Relaxed structures from a DFT study of an adatom of F on free-standing monolayer PdS2 (pentagonal)

They can include metastable forms and reference structures, such as a clean host or a free molecule. Learned potentials proposed many of the starting structures, and made any amorphous part.

A slab (FPd24S48, charge +2, net moment 1 μB), relaxed in r2SCAN+rVV10:
73
Lattice="16.2222 11.0517 0 -16.2222 11.0517 0 0 0 17" pbc="T T F"
S -1.142 1.224 7.222
S 2.716 4.026 7.196
S -1.154 6.768 7.248
S 4.277 6.769 7.246
S -11.893 12.242 7.223
S -2.752 3.994 7.278
S -6.54 6.753 7.303
S 9.678 6.757 7.299
S -13.542 9.492 7.27
S -8.131 9.516 7.302
S -2.729 9.527 7.295
S 2.686 9.527 7.261
S 8.083 9.516 7.292
S 13.481 9.503 7.251
S -6.533 12.279 7.295
S -1.132 12.279 7.296
S 4.273 12.288 7.295
S 9.677 12.283 7.293
S -8.13 15.046 7.27
S -2.726 15.044 7.297
S 2.679 15.042 7.302
S 8.085 15.042 7.312
S -1.131 17.799 7.285
S 4.279 17.797 7.293
Pd -0.593 3.401 7.887
Pd 4.841 3.364 7.865
Pd -8.691 6.143 7.946
Pd -3.288 6.149 7.932
Pd 7.527 6.147 7.921
Pd 2.11 6.161 7.864
Pd -11.392 8.903 7.938
Pd -5.984 8.907 7.943
Pd -0.576 8.911 7.912
Pd 4.83 8.913 7.922
Pd 10.235 8.908 7.931
Pd -14.074 11.662 7.86
Pd -8.685 11.671 7.932
Pd -3.281 11.674 7.949
Pd 2.124 11.673 7.934
Pd 7.53 11.668 7.938
Pd 12.938 11.662 7.901
Pd -5.985 14.433 7.933
Pd -0.577 14.433 7.939
Pd 10.235 14.433 7.942
Pd -3.282 17.197 7.937
Pd 2.126 17.196 7.939
Pd -0.586 19.959 7.908
Pd 4.827 14.436 7.956
S 1.542 2.755 8.256
S -0.025 0.017 8.525
S 5.369 5.528 8.54
S -3.835 2.76 8.576
S -5.435 5.534 8.592
S -0.045 5.569 8.551
S -9.247 8.295 8.582
S -3.833 8.3 8.582
S 1.58 8.301 8.55
S 6.977 8.296 8.579
S -10.834 11.058 8.577
S -5.431 11.06 8.586
S -0.022 11.058 8.584
S 5.379 11.061 8.581
S 10.798 11.058 8.562
S -9.245 13.829 8.554
S -3.835 13.828 8.584
S 1.569 13.823 8.594
S 6.975 13.817 8.589
S -5.431 16.585 8.574
S -0.023 16.588 8.586
S 5.381 16.59 8.598
S -3.833 19.354 8.57
S 1.558 19.352 8.578
F 1.904 3.066 9.804

A slab (FPd24S48, charge +1), relaxed in r2SCAN+rVV10:
73
Lattice="16.2222 11.0517 0 -16.2222 11.0517 0 0 0 17" pbc="T T F"
S -1.147 1.225 7.221
S 2.717 4.028 7.197
S -1.158 6.77 7.236
S 4.277 6.769 7.242
S -11.892 12.24 7.212
S -8.126 15.053 7.235
S -2.756 3.99 7.277
S -6.543 6.75 7.278
S 9.681 6.759 7.274
S -13.54 9.492 7.265
S -8.132 9.515 7.27
S -2.729 9.525 7.265
S 2.691 9.533 7.26
S 8.086 9.521 7.282
S 13.475 9.499 7.252
S -6.532 12.277 7.252
S -1.133 12.284 7.274
S 4.277 12.286 7.298
S 9.676 12.284 7.288
S -2.727 15.042 7.269
S 2.683 15.041 7.302
S 8.083 15.038 7.304
S -1.133 17.802 7.276
S 4.284 17.792 7.29
Pd 4.844 3.363 7.848
Pd -0.596 3.401 7.883
Pd -8.689 6.142 7.94
Pd -3.292 6.149 7.916
Pd 7.531 6.149 7.906
Pd 2.109 6.163 7.859
Pd -11.389 8.9 7.925
Pd -5.985 8.907 7.916
Pd -0.577 8.912 7.9
Pd 4.834 8.912 7.919
Pd 10.235 8.908 7.928
Pd -14.073 11.661 7.853
Pd -8.681 11.672 7.904
Pd -3.284 11.674 7.917
Pd 2.124 11.674 7.935
Pd 7.532 11.669 7.946
Pd 12.935 11.66 7.901
Pd -5.985 14.432 7.902
Pd -0.579 14.434 7.93
Pd 10.234 14.435 7.944
Pd -3.284 17.194 7.92
Pd 2.127 17.195 7.936
Pd -0.589 19.958 7.906
Pd 4.831 14.434 7.958
S 1.54 2.753 8.246
S -0.025 0.016 8.519
S 5.376 5.524 8.527
S -0.049 5.571 8.54
S 1.578 8.303 8.542
S -9.237 13.832 8.526
S -3.84 2.756 8.579
S -5.439 5.541 8.586
S -9.241 8.299 8.573
S -3.836 8.302 8.562
S 6.983 8.298 8.577
S -10.824 11.054 8.561
S -5.434 11.063 8.561
S -0.029 11.061 8.572
S 5.382 11.057 8.591
S 10.795 11.059 8.573
S -3.839 13.826 8.564
S 1.566 13.823 8.593
S 6.98 13.82 8.608
S -5.433 16.582 8.565
S -0.025 16.587 8.58
S 5.387 16.587 8.603
S -3.839 19.345 8.572
S 1.556 19.35 8.57
F 1.899 3.06 9.803

A slab (FPd24S48, charge +1), relaxed in r2SCAN+rVV10:
73
Lattice="16.2222 11.0517 0 -16.2222 11.0517 0 0 0 17" pbc="T T F"
S -1.128 6.744 6.716
S -2.729 9.527 6.704
S 2.693 9.523 6.734
S -2.713 3.971 6.786
S 4.279 6.724 6.809
S 9.685 6.749 6.807
S -6.557 6.759 6.779
S 8.093 9.508 6.761
S -6.571 12.28 6.845
S -1.126 12.294 6.751
S 4.276 12.319 6.81
S 9.687 12.282 6.769
S -2.724 15.061 6.822
S 8.07 15.051 6.81
S -8.176 9.552 6.936
S -8.156 15.029 6.88
S -1.089 1.202 7.003
S 2.714 3.928 6.982
S 13.532 9.507 6.95
S 2.678 15.11 7.014
S -1.093 17.838 7.011
Pd -0.581 8.904 7.349
S 4.259 17.882 7.339
Pd -3.279 6.142 7.376
Pd -5.988 8.91 7.429
Pd 4.83 8.903 7.409
Pd -3.275 11.673 7.395
Pd 2.13 11.67 7.424
Pd 7.538 11.662 7.41
S -11.987 12.185 7.408
Pd 10.23 14.438 7.42
Pd -0.589 3.392 7.535
Pd -8.67 6.138 7.544
Pd 2.127 6.132 7.46
Pd 7.538 6.147 7.473
Pd 10.234 8.908 7.452
Pd 12.94 11.667 7.516
Pd -5.986 14.43 7.471
Pd -0.589 14.42 7.498
Pd -3.277 17.2 7.523
Pd 4.833 14.441 7.573
Pd 4.848 3.358 7.708
Pd -8.66 11.693 7.682
Pd -0.604 19.991 7.798
Pd 2.123 17.176 7.889
S -3.824 8.298 8.004
S 1.565 8.303 8.015
S -0.029 11.044 8.029
S -3.853 2.783 8.086
S -5.421 5.543 8.052
S -0.049 5.58 8.084
S 6.981 8.312 8.076
S -5.404 11.052 8.084
S 5.389 11.052 8.058
S 10.77 11.069 8.092
S -3.832 13.813 8.089
S 7.002 13.797 8.11
S -5.434 16.582 8.111
S 5.395 5.559 8.154
Pd -11.342 8.904 8.174
Pd -14.153 11.675 8.158
S 1.546 13.78 8.174
S -3.87 19.343 8.186
S 1.518 2.85 8.324
S -9.124 8.276 8.297
S -9.178 13.877 8.302
S -0.086 16.522 8.304
S 5.477 16.524 8.359
S 16.037 11.124 8.519
S -13.438 9.59 8.691
S -10.687 11.109 8.659
S 1.356 19.19 8.715
F -13.237 9.792 10.296

A slab (FPd24S48, net moment 1 μB), relaxed in r2SCAN+rVV10:
73
Lattice="16.2222 11.0517 0 -16.2222 11.0517 0 0 0 17" pbc="T T F"
S -6.542 6.756 7.137
S -8.141 9.522 7.139
S -2.724 9.519 7.146
S -1.131 12.285 7.15
S 8.087 15.043 7.147
S -1.107 1.222 7.228
S -2.711 3.986 7.179
S 2.669 3.974 7.25
S 4.27 6.745 7.202
S -1.126 6.751 7.174
S 9.677 6.755 7.182
S -13.557 9.509 7.192
S 2.682 9.514 7.165
S 8.085 9.514 7.174
S 13.501 9.517 7.195
S -11.938 12.275 7.243
S -6.542 12.287 7.151
S 4.275 12.281 7.156
S 9.682 12.28 7.157
S -8.141 15.047 7.187
S 2.68 15.047 7.156
S -2.725 15.051 7.161
S -1.127 17.816 7.185
S 4.27 17.811 7.158
Pd -8.69 6.146 7.789
Pd -3.28 6.144 7.801
Pd 7.531 6.145 7.841
Pd -11.399 8.908 7.82
Pd -5.989 8.91 7.782
Pd -0.578 8.909 7.808
Pd 4.828 8.906 7.825
Pd 10.235 8.908 7.824
Pd -8.69 11.67 7.807
Pd -3.281 11.671 7.793
Pd 2.126 11.671 7.802
Pd 7.533 11.671 7.808
Pd 12.943 11.67 7.827
Pd -5.985 14.434 7.812
Pd -0.577 14.436 7.806
Pd 4.83 14.435 7.801
Pd 10.236 14.435 7.797
Pd -3.28 17.199 7.822
Pd 2.126 17.199 7.817
Pd -0.573 3.384 7.875
Pd 4.829 3.376 7.882
Pd 2.121 6.144 7.857
Pd -14.089 11.657 7.949
Pd -0.577 19.964 7.863
S -5.433 5.538 8.437
S -9.243 8.299 8.439
S -3.841 8.298 8.435
S -5.431 11.059 8.437
S -0.024 11.064 8.448
S -3.835 13.821 8.448
S 6.979 13.826 8.448
S 5.386 16.587 8.445
S -3.842 2.773 8.462
S -0.034 5.549 8.502
S 5.385 5.535 8.504
S 1.568 8.306 8.47
S 6.977 8.302 8.48
S -10.819 11.047 8.5
S 5.383 11.063 8.457
S 10.79 11.064 8.458
S -9.233 13.817 8.489
S 1.573 13.823 8.45
S -5.428 16.583 8.469
S -0.02 16.584 8.469
S -3.842 19.347 8.478
S 1.581 19.349 8.494
S 1.567 2.801 8.586
S 16.162 11.057 8.566
F -13.496 11.177 9.863

A slab (FPd24S48, net moment 1 μB), relaxed in r2SCAN+rVV10:
73
Lattice="16.2222 11.0517 0 -16.2222 11.0517 0 0 0 17" pbc="T T F"
S -6.538 6.757 6.946
S 4.273 6.753 6.904
S 9.681 6.752 6.912
S -2.729 9.508 6.925
S 2.681 9.519 6.885
S 8.091 9.521 6.899
S -6.548 12.277 6.938
S -1.138 12.276 6.893
S 4.277 12.288 6.885
S 9.69 12.286 6.92
S -8.14 15.041 6.939
S -2.731 15.043 6.904
S 8.094 15.05 6.923
S 2.681 15.054 6.904
S -1.133 17.807 6.921
S -2.702 3.981 6.996
S 2.677 3.976 7.034
S -1.125 6.738 6.967
S -13.556 9.541 7.041
S -8.139 9.522 6.961
S 13.501 9.524 6.955
S 4.27 17.827 6.956
S -1.106 1.227 7.071
S -11.986 12.279 7.069
Pd 4.829 8.91 7.539
Pd 2.129 11.672 7.532
Pd 7.535 11.673 7.548
Pd -0.581 14.428 7.544
Pd 4.826 3.389 7.628
Pd -8.689 6.145 7.586
Pd -3.276 6.14 7.612
Pd 2.13 6.14 7.575
Pd 7.532 6.15 7.566
Pd -11.397 8.916 7.643
Pd -5.986 8.909 7.594
Pd -0.576 8.904 7.565
Pd 10.234 8.906 7.561
Pd -8.692 11.673 7.613
Pd -3.282 11.666 7.561
Pd 12.942 11.666 7.626
Pd -5.987 14.432 7.571
Pd 4.828 14.437 7.551
Pd 10.239 14.435 7.586
Pd -3.284 17.193 7.561
Pd 2.122 17.195 7.586
Pd -0.586 19.946 7.625
Pd -0.58 3.39 7.74
Pd -14.113 11.66 7.789
S -5.432 5.534 8.243
S 5.382 5.552 8.216
S -3.835 8.297 8.234
S 1.581 8.307 8.195
S 6.977 8.306 8.196
S -5.427 11.063 8.23
S -0.018 11.062 8.186
S 5.382 11.064 8.181
S 10.782 11.055 8.221
S -3.834 13.821 8.204
S 1.57 13.82 8.186
S 6.975 13.821 8.203
S -5.432 16.585 8.21
S -0.031 16.572 8.209
S 5.384 16.581 8.225
S -3.845 19.341 8.223
S -3.847 2.767 8.268
S -0.009 5.563 8.301
S -9.242 8.292 8.254
S -10.822 11.059 8.314
S -9.237 13.832 8.257
S 1.557 19.325 8.288
S 16.167 11.014 8.371
S 1.501 2.725 8.5
F 0.979 2.301 10.115

A slab (FPd24S48, net moment 1 μB), relaxed in r2SCAN+rVV10:
73
Lattice="16.2222 11.0517 0 -16.2222 11.0517 0 0 0 17" pbc="T T F"
S -1.128 1.24 7.116
S -2.723 3.992 7.125
S 2.67 3.974 7.119
S -1.131 6.747 7.112
S 4.267 6.746 7.096
S -6.538 6.754 7.092
S 9.676 6.755 7.082
S -13.541 9.515 7.091
S -8.132 9.517 7.086
S -2.724 9.514 7.089
S 2.678 9.512 7.083
S 8.084 9.516 7.085
S 13.495 9.523 7.08
S -11.937 12.286 7.09
S -6.539 12.281 7.08
S -1.132 12.277 7.075
S 4.274 12.278 7.077
S 9.681 12.282 7.089
S -8.137 15.046 7.086
S -2.727 15.044 7.069
S 2.682 15.041 7.072
S 8.089 15.043 7.087
S -1.133 17.81 7.073
S 4.276 17.806 7.082
Pd -8.689 6.144 7.734
Pd 7.529 6.145 7.739
Pd -11.392 8.905 7.734
Pd -5.984 8.908 7.736
Pd -0.576 8.906 7.74
Pd 4.827 8.904 7.732
Pd 10.235 8.907 7.729
Pd -8.686 11.67 7.733
Pd -3.28 11.67 7.726
Pd 2.126 11.668 7.725
Pd 7.531 11.669 7.732
Pd 12.939 11.673 7.743
Pd -5.985 14.434 7.726
Pd -0.578 14.432 7.718
Pd 4.829 14.431 7.726
Pd 10.235 14.434 7.744
Pd -3.282 17.197 7.719
Pd 2.124 17.192 7.723
Pd -0.579 19.961 7.729
Pd -0.579 3.395 7.797
Pd 4.833 3.377 7.752
Pd -3.283 6.145 7.755
Pd 2.12 6.143 7.757
Pd -14.084 11.682 7.768
S -3.844 2.767 8.405
S 1.56 2.791 8.395
S -5.436 5.535 8.395
S 5.379 5.536 8.399
S -0.032 5.558 8.443
S -9.242 8.296 8.381
S -3.836 8.301 8.389
S 1.575 8.299 8.392
S 6.976 8.298 8.384
S -10.832 11.058 8.382
S -5.429 11.063 8.377
S -0.022 11.061 8.377
S 5.381 11.058 8.375
S 10.789 11.057 8.382
S 16.196 11.058 8.397
S -9.239 13.823 8.385
S -3.835 13.824 8.367
S 1.57 13.821 8.367
S 6.976 13.821 8.38
S -5.429 16.586 8.371
S -0.025 16.585 8.366
S 5.384 16.583 8.377
S -3.837 19.348 8.371
S 1.569 19.342 8.376
F 1.867 3.839 9.931

A slab (FPd24S48, net moment 1 μB), relaxed in r2SCAN+rVV10:
73
Lattice="16.2222 11.0517 0 -16.2222 11.0517 0 0 0 17" pbc="T T F"
S -1.132 1.229 7.109
S -2.725 3.983 7.131
S 2.672 3.966 7.105
S -6.538 6.744 7.103
S -1.134 6.74 7.113
S 4.268 6.739 7.09
S 9.678 6.745 7.091
S -13.54 9.501 7.089
S -8.131 9.507 7.093
S -2.725 9.506 7.103
S 2.678 9.504 7.086
S 8.086 9.507 7.091
S 13.494 9.511 7.089
S -11.934 12.274 7.077
S -6.537 12.271 7.091
S -1.132 12.268 7.093
S 4.274 12.269 7.086
S 9.681 12.272 7.098
S -8.134 15.035 7.089
S -2.727 15.033 7.087
S 2.681 15.03 7.085
S 8.089 15.033 7.097
S -1.133 17.798 7.087
S 4.276 17.794 7.089
Pd 4.833 3.366 7.741
Pd -8.689 6.134 7.743
Pd 2.12 6.133 7.747
Pd 7.529 6.135 7.739
Pd -11.392 8.894 7.735
Pd -5.984 8.898 7.747
Pd -0.576 8.896 7.748
Pd 4.827 8.894 7.733
Pd 10.235 8.897 7.738
Pd -8.686 11.66 7.737
Pd -3.281 11.66 7.743
Pd 2.125 11.658 7.736
Pd 7.531 11.659 7.739
Pd 12.938 11.663 7.748
Pd -5.985 14.424 7.737
Pd -0.578 14.422 7.735
Pd 4.829 14.421 7.736
Pd -3.282 17.187 7.734
Pd 2.124 17.182 7.733
Pd -0.579 19.951 7.735
Pd -0.58 3.384 7.789
Pd -3.284 6.135 7.764
Pd -14.082 11.671 7.753
Pd 10.235 14.424 7.754
S -3.844 2.756 8.413
S 1.562 2.778 8.375
S -5.436 5.525 8.407
S -0.029 5.546 8.434
S 5.378 5.525 8.391
S -9.244 8.287 8.387
S -3.837 8.29 8.402
S 1.577 8.287 8.391
S 6.975 8.287 8.386
S -10.835 11.049 8.377
S -0.021 11.049 8.391
S 5.381 11.046 8.381
S 10.788 11.047 8.391
S -5.43 11.052 8.39
S 16.199 11.052 8.389
S -9.242 13.813 8.385
S -3.836 13.814 8.385
S 1.571 13.811 8.382
S 6.976 13.81 8.389
S -5.431 16.577 8.384
S -0.024 16.575 8.381
S 5.383 16.573 8.385
S -3.837 19.339 8.382
S 1.57 19.334 8.38
F 1.873 3.807 9.923

A slab (FPd24S48, charge +1), relaxed in HSE06:
73
Lattice="16.2796 11.0471 0 -16.2796 11.0471 0 0 0 17" pbc="T T F"
S -1.142 1.237 7.219
S 9.705 6.75 7.199
S -6.569 6.754 7.23
S -1.167 6.767 7.219
S 4.273 6.75 7.215
S -13.582 9.498 7.244
S -8.155 9.513 7.242
S -2.733 9.517 7.222
S 2.701 9.518 7.192
S 8.123 9.513 7.183
S 13.537 9.502 7.194
S -11.945 12.232 7.23
S -6.567 12.268 7.22
S -1.15 12.278 7.199
S 4.281 12.278 7.185
S 9.711 12.283 7.197
S -8.153 15.041 7.201
S -2.734 15.037 7.196
S 2.697 15.041 7.2
S 8.126 15.038 7.214
S -1.143 17.8 7.204
S 4.293 17.794 7.223
S -2.742 3.988 7.26
S 2.725 4.02 7.252
Pd 4.866 3.36 7.84
Pd 7.558 6.148 7.835
Pd -0.581 8.916 7.842
Pd 4.85 8.907 7.825
Pd 10.269 8.903 7.823
Pd -3.296 11.671 7.847
Pd 2.131 11.671 7.824
Pd 7.561 11.665 7.819
Pd 12.983 11.658 7.835
Pd -6.006 14.427 7.835
Pd -0.583 14.43 7.827
Pd 4.846 14.427 7.832
Pd -3.295 17.19 7.83
Pd 2.136 17.189 7.843
Pd -0.591 19.949 7.842
Pd -0.596 3.407 7.888
Pd -8.718 6.139 7.855
Pd -3.305 6.148 7.869
Pd 2.109 6.166 7.851
Pd -11.427 8.895 7.878
Pd -6.005 8.906 7.865
Pd -14.123 11.651 7.85
Pd -8.71 11.665 7.873
Pd 10.271 14.431 7.856
S 1.543 2.751 8.273
S 5.409 11.059 8.445
S -3.869 2.754 8.502
S -5.455 5.538 8.502
S 5.41 5.529 8.472
S -0.054 5.585 8.516
S -9.28 8.287 8.5
S -3.856 8.301 8.491
S 1.578 8.318 8.471
S 7.003 8.306 8.459
S -10.847 11.039 8.527
S -5.441 11.062 8.493
S -0.02 11.07 8.466
S 10.834 11.055 8.453
S 16.261 11.054 8.476
S -9.268 13.829 8.478
S -3.856 13.826 8.468
S 1.568 13.821 8.458
S 6.995 13.813 8.464
S -5.444 16.581 8.461
S -0.017 16.579 8.464
S 5.413 16.571 8.484
S -3.865 19.34 8.463
S 1.552 19.334 8.492
F 1.869 3.015 9.817

A slab (FPd24S48, net moment 1 μB), relaxed in HSE06:
73
Lattice="16.2796 11.0471 0 -16.2796 11.0471 0 0 0 17" pbc="T T F"
S -6.571 6.75 7.129
S -8.161 9.514 7.132
S -2.726 9.512 7.134
S -6.572 12.278 7.135
S -1.142 12.277 7.139
S 4.283 12.273 7.141
S 9.711 12.272 7.145
S -2.727 15.042 7.148
S 2.696 15.039 7.144
S 8.124 15.033 7.134
S 4.28 17.801 7.149
S -1.122 1.222 7.213
S -2.716 3.983 7.168
S 2.686 3.973 7.228
S -1.139 6.747 7.159
S 4.278 6.741 7.181
S 9.706 6.75 7.162
S -13.595 9.508 7.196
S 2.698 9.508 7.152
S 8.122 9.508 7.154
S 13.556 9.511 7.186
S -11.988 12.265 7.238
S -8.162 15.037 7.165
S -1.139 17.807 7.174
Pd -0.577 3.382 7.843
Pd 4.847 3.375 7.844
Pd -8.72 6.14 7.762
Pd -3.293 6.14 7.775
Pd 2.128 6.141 7.819
Pd 7.559 6.141 7.8
Pd -11.435 8.901 7.796
Pd -6.009 8.904 7.757
Pd -0.58 8.904 7.778
Pd 4.846 8.901 7.789
Pd 10.272 8.902 7.789
Pd -8.72 11.664 7.778
Pd -3.292 11.665 7.763
Pd 2.134 11.664 7.772
Pd 7.56 11.664 7.774
Pd 12.988 11.664 7.799
Pd -6.007 14.426 7.776
Pd -0.579 14.428 7.777
Pd 4.847 14.427 7.769
Pd 10.273 14.427 7.77
Pd -3.292 17.19 7.792
Pd 2.134 17.189 7.789
Pd -0.58 19.953 7.838
Pd -14.137 11.653 7.943
S -3.862 2.771 8.417
S -5.446 5.534 8.394
S -0.026 5.547 8.45
S 5.412 5.534 8.446
S -9.28 8.291 8.396
S -3.861 8.295 8.39
S 1.567 8.301 8.421
S 6.996 8.297 8.423
S -5.442 11.055 8.389
S -0.017 11.059 8.401
S 5.41 11.057 8.405
S 10.835 11.057 8.411
S -9.273 13.813 8.434
S -3.857 13.815 8.399
S 1.571 13.816 8.402
S 6.997 13.818 8.397
S -5.442 16.576 8.416
S -0.013 16.576 8.422
S 5.413 16.578 8.399
S -3.864 19.338 8.431
S 1.563 2.806 8.535
S -10.847 11.04 8.459
S 16.223 11.054 8.522
S 1.575 19.336 8.454
F -13.591 11.225 9.871

A slab (FPd24S48, net moment 1 μB), relaxed in HSE06:
73
Lattice="16.2796 11.0471 0 -16.2796 11.0471 0 0 0 17" pbc="T T F"
S 4.273 6.751 6.933
S 9.707 6.75 6.933
S 2.693 9.514 6.932
S 8.123 9.516 6.932
S -1.149 12.268 6.938
S 4.281 12.278 6.929
S -8.161 15.035 6.947
S -2.734 15.033 6.933
S 2.696 15.04 6.933
S -1.148 17.796 6.934
S -2.709 3.983 7.022
S 2.69 3.98 7.04
S -1.139 6.739 7.004
S -6.568 6.751 6.971
S -13.596 9.534 7.018
S -8.159 9.514 6.967
S -2.731 9.505 6.965
S 13.549 9.519 6.967
S -6.575 12.271 6.951
S 9.712 12.279 6.951
S 8.127 15.04 6.954
S 4.279 17.811 6.96
S -1.126 1.231 7.07
S -12.028 12.273 7.05
Pd 4.844 3.384 7.61
Pd -8.721 6.142 7.589
Pd -3.291 6.139 7.628
Pd 2.133 6.142 7.591
Pd 7.557 6.145 7.564
Pd -11.438 8.91 7.618
Pd -6.009 8.904 7.598
Pd -0.579 8.902 7.595
Pd 4.843 8.905 7.558
Pd 10.268 8.902 7.569
Pd -8.722 11.667 7.598
Pd -3.296 11.662 7.58
Pd 2.133 11.668 7.562
Pd 7.559 11.667 7.567
Pd 12.986 11.662 7.623
Pd -6.01 14.426 7.571
Pd -0.584 14.423 7.561
Pd 4.844 14.429 7.566
Pd 10.273 14.428 7.597
Pd -3.297 17.186 7.564
Pd 2.13 17.188 7.576
Pd -0.589 19.939 7.605
Pd -0.586 3.389 7.736
Pd -14.16 11.653 7.744
S -5.448 5.532 8.238
S 5.408 5.545 8.198
S -9.286 8.292 8.225
S -3.861 8.296 8.233
S 1.577 8.303 8.208
S 6.992 8.298 8.189
S -5.445 11.06 8.217
S -0.014 11.06 8.201
S 5.408 11.057 8.188
S 10.828 11.051 8.213
S -9.279 13.824 8.223
S -3.859 13.818 8.198
S 1.568 13.819 8.19
S 6.991 13.817 8.202
S -5.447 16.579 8.195
S -0.023 16.573 8.192
S 5.407 16.579 8.208
S -3.866 19.334 8.206
S 1.557 19.325 8.24
S -3.867 2.766 8.256
S -0.007 5.559 8.298
S -10.857 11.054 8.268
S -0.041 22.06 8.322
S 1.511 2.724 8.455
F 1.062 2.325 10.071

A slab (FPd24S48, charge -1), relaxed in r2SCAN+rVV10:
73
Lattice="16.2222 11.0517 0 -16.2222 11.0517 0 0 0 17" pbc="T T F"
S 4.266 6.745 6.836
S 2.664 9.516 6.845
S 8.095 9.525 6.842
S 4.276 12.294 6.836
S 9.683 6.749 6.856
S -2.723 9.497 6.946
S 13.52 9.542 6.937
S -6.56 12.276 6.947
S -1.138 12.267 6.883
S 9.698 12.29 6.89
S -8.149 15.025 6.93
S -2.729 15.038 6.878
S 2.682 15.064 6.874
S 8.102 15.061 6.907
S -1.131 17.808 6.885
S 2.65 3.944 6.958
S -2.666 3.985 7.028
S -1.102 6.718 7.023
S -6.533 6.761 6.967
S -8.142 9.524 6.984
S 4.265 17.85 6.963
S -1.084 1.227 7.13
S -13.556 9.577 7.092
S -12.04 12.31 7.138
Pd 2.145 6.129 7.549
Pd 7.53 6.145 7.511
Pd 4.82 8.907 7.467
Pd 10.235 8.904 7.509
Pd 2.133 11.674 7.494
Pd 7.537 11.675 7.497
Pd -0.579 14.425 7.517
Pd 4.828 14.441 7.513
Pd -3.282 17.192 7.519
Pd 4.812 3.402 7.636
Pd -8.688 6.149 7.589
Pd -3.261 6.136 7.649
Pd -5.984 8.91 7.614
Pd -0.565 8.897 7.584
Pd -8.703 11.678 7.632
Pd -3.28 11.662 7.559
Pd 12.949 11.672 7.629
Pd -5.989 14.433 7.555
Pd 10.246 14.434 7.572
Pd 2.12 17.201 7.57
Pd -0.579 19.945 7.616
Pd -11.401 8.93 7.673
Pd -0.55 3.38 7.806
Pd -14.14 11.688 7.89
S 6.964 8.3 8.119
S 5.383 11.059 8.119
S 5.376 5.569 8.168
S 1.598 8.299 8.182
S 10.779 11.049 8.189
S -5.424 11.067 8.236
S -0.004 11.06 8.173
S -3.833 13.823 8.185
S 1.575 13.822 8.152
S 6.973 13.817 8.162
S -5.434 16.592 8.166
S -0.036 16.571 8.175
S 5.381 16.58 8.208
S -3.846 19.34 8.174
S -3.842 2.769 8.269
S -5.424 5.524 8.252
S 0.049 5.538 8.336
S -9.243 8.292 8.273
S -3.832 8.296 8.259
S -10.835 11.076 8.344
S -9.249 13.839 8.269
S 1.555 19.322 8.295
S -0.071 22.043 8.426
S 1.513 2.756 8.731
F 0.609 2.08 10.164

A slab (FPd24S48, charge -1, net moment 2 μB), relaxed in r2SCAN+rVV10:
73
Lattice="16.2222 11.0517 0 -16.2222 11.0517 0 0 0 17" pbc="T T F"
S 2.67 4.002 7.138
S -13.546 9.507 7.075
S -8.13 9.51 7.103
S -11.935 12.294 7.056
S -6.538 12.285 7.092
S -1.122 12.278 7.145
S -2.72 15.039 7.127
S 2.685 15.033 7.136
S -8.131 15.058 7.112
S 4.28 17.8 7.112
S -1.106 1.24 7.217
S -6.536 6.741 7.191
S -1.127 6.741 7.214
S 4.275 6.76 7.151
S 9.684 6.773 7.187
S -2.721 9.51 7.158
S 2.678 9.516 7.171
S 13.473 9.489 7.209
S 4.283 12.275 7.188
S 8.107 15.025 7.242
S -1.14 17.813 7.16
S -2.758 3.977 7.331
S 8.098 9.528 7.251
S 9.71 12.261 7.389
Pd 4.831 3.384 7.746
Pd -11.394 8.909 7.731
Pd -14.077 11.659 7.732
Pd -8.688 11.671 7.729
Pd -8.693 6.146 7.814
Pd 2.134 6.147 7.822
Pd 7.528 6.146 7.804
Pd -5.988 8.913 7.786
Pd -0.574 8.903 7.825
Pd 4.825 8.903 7.828
Pd -3.278 11.669 7.772
Pd 2.128 11.669 7.813
Pd -5.986 14.434 7.76
Pd -0.572 14.43 7.785
Pd 4.828 14.434 7.82
Pd -3.29 17.18 7.812
Pd 2.133 17.191 7.767
Pd -0.577 19.956 7.804
Pd -0.569 3.379 7.887
Pd -3.273 6.16 7.885
Pd 10.234 8.906 7.923
Pd 7.519 11.678 7.912
Pd 10.242 14.444 7.978
Pd 12.951 11.654 8.061
S 1.6 2.759 8.442
S 5.379 5.522 8.435
S -9.252 8.31 8.406
S -16.199 11.055 8.438
S -10.841 11.066 8.359
S -5.438 11.07 8.4
S -9.244 13.817 8.385
S -3.836 13.819 8.407
S 1.574 13.826 8.444
S -0.01 16.584 8.427
S 5.372 16.596 8.442
S 1.588 19.352 8.401
S -0.004 5.538 8.51
S -5.439 5.567 8.537
S -3.842 8.327 8.47
S 1.576 8.3 8.477
S 6.964 8.282 8.495
S -0.022 11.062 8.452
S 5.358 11.05 8.51
S 6.959 13.835 8.527
S -5.439 16.571 8.451
S -3.814 19.323 8.503
S -3.836 2.845 8.702
S 10.716 11.026 8.722
F 13.625 11.19 9.944
